Relaxed structures: Pm-3m RuAl(100) on R-3m LaCuO2(01-12)

8 cells of RuAl(100) on 3 of LaCuO2(01-12), with [010] along [01-1-1]; the film is strained by +1.6% and −3.5% in the plane and +1.2% along its normal. The learned potential PET-MAD placed the film on the substrate, for up to three pairs of terminations. DFT then relaxed up to 6 Å on each side of the interface, with the rest of the substrate held and the rest of the film rigid, and the same atoms of each slab alone.

The interface (32 Al, 18 Cu, 18 La, 36 O and 32 Ru atoms), relaxed in r2SCAN+rVV10:
136
Lattice="0 6.0539 0 -11.4957 0 0 0 0 43.2" pbc="T T F"
O -11.492 4.649 7.338
O -7.66 4.649 7.338
O -3.828 4.649 7.338
La -9.576 5.849 7.822
La -5.744 5.849 7.822
La -1.912 5.849 7.822
Cu -11.489 2.964 7.913
Cu -7.657 2.964 7.913
Cu -3.825 2.964 7.913
O -11.491 1.242 8.417
O -7.659 1.242 8.417
O -3.827 1.242 8.417
O -9.575 5.856 10.171
O -5.743 5.856 10.171
O -1.911 5.856 10.171
La -7.663 1.182 10.815
La -3.832 1.182 10.815
La 0 1.182 10.815
Cu -9.576 4.185 10.841
Cu -5.744 4.185 10.841
Cu -1.912 4.185 10.841
O -9.579 2.508 11.486
O -5.747 2.508 11.486
O -1.915 2.508 11.486
O -7.664 1.064 13.249
O -3.832 1.064 13.249
O 0 1.064 13.249
La -9.58 2.416 13.907
La -5.748 2.416 13.907
La -1.916 2.416 13.907
Cu -7.664 5.443 13.907
Cu -3.832 5.443 13.907
Cu 0 5.443 13.907
O -7.664 3.768 14.564
O -3.832 3.768 14.564
O 0 3.768 14.564
O -9.58 2.276 16.338
O -5.748 2.276 16.338
O -1.916 2.276 16.338
Cu -9.58 0.602 16.996
Cu -5.748 0.602 16.996
Cu -1.916 0.602 16.996
La -7.664 3.629 16.996
La -3.832 3.629 16.996
La 0 3.629 16.996
O -9.58 4.981 17.653
O -5.748 4.981 17.653
O -1.916 4.981 17.653
O -11.459 3.441 19.411
O -7.7 3.441 19.411
O -3.832 3.35 19.414
Cu -3.832 1.642 19.931
Cu -7.65 1.74 19.922
Cu -0.013 1.74 19.922
La -9.579 4.844 20.055
La -5.747 4.647 20.163
La -1.916 4.647 20.163
O -7.574 0.086 20.572
O -0.088 0.086 20.572
O -3.832 6.043 20.622
O -9.579 5.13 22.42
O -5.811 4.87 22.648
O -1.852 4.87 22.647
La -3.831 0.267 23.013
La -7.584 0.381 22.976
La -0.079 0.381 22.975
O -5.669 1.837 23.35
O -1.994 1.837 23.35
Cu -9.579 3.576 23.34
O -9.58 1.774 23.681
Cu -6.643 3.507 23.829
Cu -1.021 3.507 23.829
Ru -5.283 1.913 25.339
Ru -2.38 1.912 25.338
Ru -10.845 2.1 25.419
Ru -8.314 2.1 25.42
Ru -10.833 4.765 25.489
Ru -8.327 4.766 25.488
Ru -5.228 4.88 25.453
Ru -2.435 4.882 25.454
Al -6.746 0.431 26.739
Al -0.916 0.431 26.74
Al -3.832 0.447 26.852
Al -6.66 3.38 26.898
Al -3.831 3.357 26.894
Al -1.003 3.38 26.898
Al -9.579 0.439 26.983
Al -9.579 3.371 27.14
Ru -5.264 4.956 28.338
Ru -2.399 4.956 28.339
Ru -11.066 1.887 28.428
Ru -8.093 1.887 28.429
Ru -5.275 1.882 28.384
Ru -2.389 1.882 28.384
Ru -11.059 4.955 28.382
Ru -8.099 4.955 28.383
Al -9.579 0.379 29.894
Al -6.688 0.373 29.917
Al -3.832 0.381 29.894
Al -0.975 0.373 29.917
Al -9.579 3.434 29.893
Al -6.686 3.433 29.902
Al -3.832 3.428 29.868
Al -0.977 3.433 29.902
Ru -11.016 1.903 31.39
Ru -8.143 1.903 31.39
Ru -5.269 1.903 31.39
Ru -2.395 1.903 31.39
Ru -11.016 4.93 31.39
Ru -8.143 4.93 31.39
Ru -5.269 4.93 31.39
Ru -2.395 4.93 31.39
Al -9.579 0.39 32.855
Al -6.705 0.39 32.855
Al -3.831 0.39 32.855
Al -0.957 0.39 32.855
Al -9.579 3.417 32.855
Al -6.705 3.417 32.855
Al -3.831 3.417 32.855
Al -0.957 3.417 32.855
Ru -11.016 1.902 34.41
Ru -8.142 1.902 34.41
Ru -5.268 1.902 34.41
Ru -2.394 1.902 34.41
Ru -11.016 4.929 34.41
Ru -8.142 4.929 34.41
Ru -5.268 4.929 34.41
Ru -2.394 4.929 34.41
Al -9.579 0.391 35.703
Al -6.705 0.391 35.703
Al -3.831 0.391 35.703
Al -0.957 0.391 35.703
Al -9.579 3.418 35.703
Al -6.705 3.418 35.703
Al -3.831 3.418 35.703
Al -0.957 3.418 35.703

The strained slab of Pm-3m RuAl(100) alone (32 Al and 32 Ru atoms), relaxed in r2SCAN+rVV10:
64
Lattice="0 6.0539 0 -11.4957 0 0 0 0 24" pbc="T T F"
Ru -11.21 1.371 6.878
Ru -5.461 1.37 6.879
Ru -7.975 1.829 6.879
Ru -2.229 1.829 6.879
Ru -8.337 4.398 6.878
Ru -2.587 4.397 6.878
Ru -10.85 4.856 6.879
Ru -5.101 4.857 6.878
Al -6.805 0.001 8.362
Al -1.057 0.002 8.362
Al -9.507 0.173 8.362
Al -3.759 0.172 8.363
Al -9.679 3.028 8.362
Al -3.931 3.029 8.363
Al -6.633 3.2 8.362
Al -0.885 3.199 8.363
Ru -11.056 1.571 9.817
Ru -8.13 1.63 9.816
Ru -5.308 1.571 9.816
Ru -2.382 1.63 9.817
Ru -8.182 4.598 9.816
Ru -2.434 4.598 9.817
Ru -11.004 4.657 9.816
Ru -5.256 4.657 9.817
Al -9.58 0.103 11.322
Al -6.732 0.071 11.322
Al -3.832 0.103 11.322
Al -0.984 0.071 11.322
Al -9.606 3.098 11.322
Al -6.706 3.13 11.322
Al -3.858 3.098 11.322
Al -0.958 3.13 11.322
Ru -11.03 1.6 12.807
Ru -8.156 1.6 12.807
Ru -5.282 1.6 12.807
Ru -2.408 1.6 12.807
Ru -11.03 4.627 12.807
Ru -8.156 4.627 12.807
Ru -5.282 4.627 12.807
Ru -2.408 4.627 12.807
Al -9.592 0.087 14.273
Al -6.718 0.087 14.273
Al -3.844 0.087 14.273
Al -0.97 0.087 14.273
Al -9.592 3.114 14.273
Al -6.718 3.114 14.273
Al -3.844 3.114 14.273
Al -0.97 3.114 14.273
Ru -11.03 1.599 15.827
Ru -8.156 1.599 15.827
Ru -5.282 1.599 15.827
Ru -2.408 1.599 15.827
Ru -11.03 4.626 15.827
Ru -8.156 4.626 15.827
Ru -5.282 4.626 15.827
Ru -2.408 4.626 15.827
Al -9.592 0.088 17.12
Al -6.718 0.088 17.12
Al -3.844 0.088 17.12
Al -0.97 0.088 17.12
Al -9.592 3.115 17.12
Al -6.718 3.115 17.12
Al -3.844 3.115 17.12
Al -0.97 3.115 17.12

The interface (32 Al, 18 Cu, 18 La, 36 O and 32 Ru atoms), relaxed in r2SCAN+rVV10:
136
Lattice="0 6.0539 0 -11.4957 0 0 0 0 43.2" pbc="T T F"
O -11.492 4.649 7.308
O -7.66 4.649 7.308
O -3.828 4.649 7.308
La -9.576 5.849 7.792
La -5.744 5.849 7.792
La -1.912 5.849 7.792
Cu -11.489 2.964 7.883
Cu -7.657 2.964 7.883
Cu -3.825 2.964 7.883
O -11.491 1.242 8.387
O -7.659 1.242 8.387
O -3.827 1.242 8.387
O -9.575 5.856 10.142
O -5.743 5.856 10.142
O -1.911 5.856 10.142
La -7.663 1.182 10.785
La -3.832 1.182 10.785
La 0 1.182 10.785
Cu -9.576 4.185 10.811
Cu -5.744 4.185 10.811
Cu -1.912 4.185 10.811
O -9.579 2.508 11.456
O -5.747 2.508 11.456
O -1.915 2.508 11.456
O -7.664 1.064 13.219
O -3.832 1.064 13.219
O 0 1.064 13.219
La -9.58 2.416 13.877
La -5.748 2.416 13.877
La -1.916 2.416 13.877
Cu -7.664 5.443 13.877
Cu -3.832 5.443 13.877
Cu 0 5.443 13.877
O -7.664 3.768 14.534
O -3.832 3.768 14.534
O 0 3.768 14.534
O -9.58 2.276 16.308
O -5.748 2.276 16.308
O -1.916 2.276 16.308
Cu -9.58 0.602 16.966
Cu -5.748 0.602 16.966
Cu -1.916 0.602 16.966
La -7.664 3.629 16.966
La -3.832 3.629 16.966
La 0 3.629 16.966
O -9.58 4.981 17.623
O -5.748 4.981 17.623
O -1.916 4.981 17.623
O -7.666 3.475 19.387
O -3.833 3.457 19.392
O 0.001 3.474 19.387
Cu -7.662 1.778 19.907
Cu -3.833 1.768 19.94
Cu -0.005 1.777 19.907
La -9.581 4.816 20.021
La -1.931 4.749 20.129
La -5.736 4.752 20.129
O -7.635 0.119 20.55
O -0.034 0.119 20.55
O -3.832 0.126 20.619
O -9.583 5.028 22.43
O -5.701 5.031 22.545
O -1.967 5.028 22.547
La -7.644 0.32 22.935
La -0.025 0.321 22.934
La -3.832 0.363 23.007
Cu -9.584 3.404 23.163
O -9.585 1.676 23.708
O -6.195 1.883 23.777
O -1.488 1.876 23.775
Cu -5.099 3.619 23.987
Cu -2.58 3.616 23.988
Al -9.588 1.864 25.526
Al -6.6 1.906 25.564
Al -1.082 1.904 25.562
Al -9.588 4.831 25.743
Al -3.841 2.062 25.79
Al -3.84 4.803 25.785
Al -6.673 4.862 25.811
Al -1.009 4.862 25.809
Ru -11.035 0.38 26.902
Ru -8.143 0.38 26.904
Ru -5.242 0.384 27.018
Ru -2.44 0.384 27.018
Ru -11.035 3.333 27.002
Ru -8.142 3.333 27.004
Ru -5.311 3.388 27.169
Ru -2.37 3.388 27.169
Al -9.589 1.851 28.522
Al -9.589 4.907 28.513
Al -6.739 1.82 28.57
Al -0.943 1.82 28.57
Al -3.841 1.863 28.626
Al -3.841 4.922 28.611
Al -6.752 4.952 28.573
Al -0.93 4.952 28.573
Ru -11.004 0.359 30.067
Ru -8.174 0.359 30.067
Ru -5.288 0.359 30.088
Ru -2.394 0.359 30.088
Ru -11.018 3.388 30.057
Ru -8.16 3.388 30.057
Ru -5.293 3.392 30.086
Ru -2.389 3.392 30.086
Al -9.589 1.875 31.552
Al -6.715 1.875 31.552
Al -3.841 1.875 31.552
Al -0.967 1.875 31.552
Al -9.589 4.902 31.552
Al -6.715 4.902 31.552
Al -3.841 4.902 31.552
Al -0.967 4.902 31.552
Ru -11.025 0.362 33.053
Ru -8.151 0.362 33.053
Ru -5.277 0.362 33.053
Ru -2.403 0.362 33.053
Ru -11.025 3.389 33.053
Ru -8.151 3.389 33.053
Ru -5.277 3.389 33.053
Ru -2.403 3.389 33.053
Al -9.588 1.876 34.534
Al -6.714 1.876 34.534
Al -3.84 1.876 34.534
Al -0.966 1.876 34.534
Al -9.588 4.903 34.534
Al -6.714 4.903 34.534
Al -3.84 4.903 34.534
Al -0.966 4.903 34.534
Ru -11.024 0.363 35.953
Ru -8.15 0.363 35.953
Ru -5.276 0.363 35.953
Ru -2.402 0.363 35.953
Ru -11.024 3.39 35.953
Ru -8.15 3.39 35.953
Ru -5.276 3.39 35.953
Ru -2.402 3.39 35.953

The strained slab of Pm-3m RuAl(100) alone (32 Al and 32 Ru atoms), relaxed in r2SCAN+rVV10:
64
Lattice="0 6.0539 0 -11.4957 0 0 0 0 24" pbc="T T F"
Al -9.595 1.935 6.908
Al -6.721 1.935 6.908
Al -3.847 1.935 6.908
Al -0.973 1.935 6.908
Al -9.595 4.962 6.908
Al -6.721 4.962 6.908
Al -3.847 4.962 6.908
Al -0.973 4.962 6.908
Ru -11.032 0.422 8.161
Ru -8.158 0.421 8.161
Ru -5.284 0.421 8.161
Ru -2.41 0.421 8.161
Ru -11.032 3.448 8.161
Ru -8.158 3.448 8.161
Ru -5.284 3.448 8.161
Ru -2.41 3.448 8.161
Al -9.595 1.935 9.728
Al -6.721 1.935 9.728
Al -3.847 1.935 9.728
Al -0.973 1.935 9.728
Al -9.595 4.962 9.728
Al -6.721 4.962 9.728
Al -3.847 4.962 9.728
Al -0.973 4.962 9.728
Ru -11.032 0.421 11.218
Ru -8.158 0.421 11.218
Ru -5.284 0.421 11.218
Ru -2.41 0.421 11.218
Ru -11.032 3.448 11.218
Ru -8.158 3.448 11.218
Ru -5.284 3.448 11.218
Ru -2.41 3.448 11.218
Al -9.595 1.935 12.7
Al -6.721 1.935 12.7
Al -3.848 1.935 12.7
Al -0.974 1.935 12.7
Al -9.595 4.962 12.7
Al -6.721 4.962 12.7
Al -3.848 4.962 12.7
Al -0.974 4.962 12.7
Ru -11.031 0.422 14.201
Ru -8.157 0.422 14.201
Ru -5.284 0.422 14.201
Ru -2.41 0.422 14.201
Ru -11.031 3.449 14.201
Ru -8.157 3.449 14.201
Ru -5.284 3.449 14.201
Ru -2.41 3.449 14.201
Al -9.594 1.936 15.682
Al -6.72 1.936 15.682
Al -3.846 1.936 15.682
Al -0.972 1.936 15.682
Al -9.594 4.962 15.682
Al -6.72 4.962 15.682
Al -3.846 4.962 15.682
Al -0.972 4.962 15.682
Ru -11.03 0.422 17.101
Ru -8.157 0.422 17.101
Ru -5.283 0.422 17.101
Ru -2.409 0.422 17.101
Ru -11.03 3.449 17.101
Ru -8.157 3.449 17.101
Ru -5.283 3.449 17.101
Ru -2.409 3.449 17.101
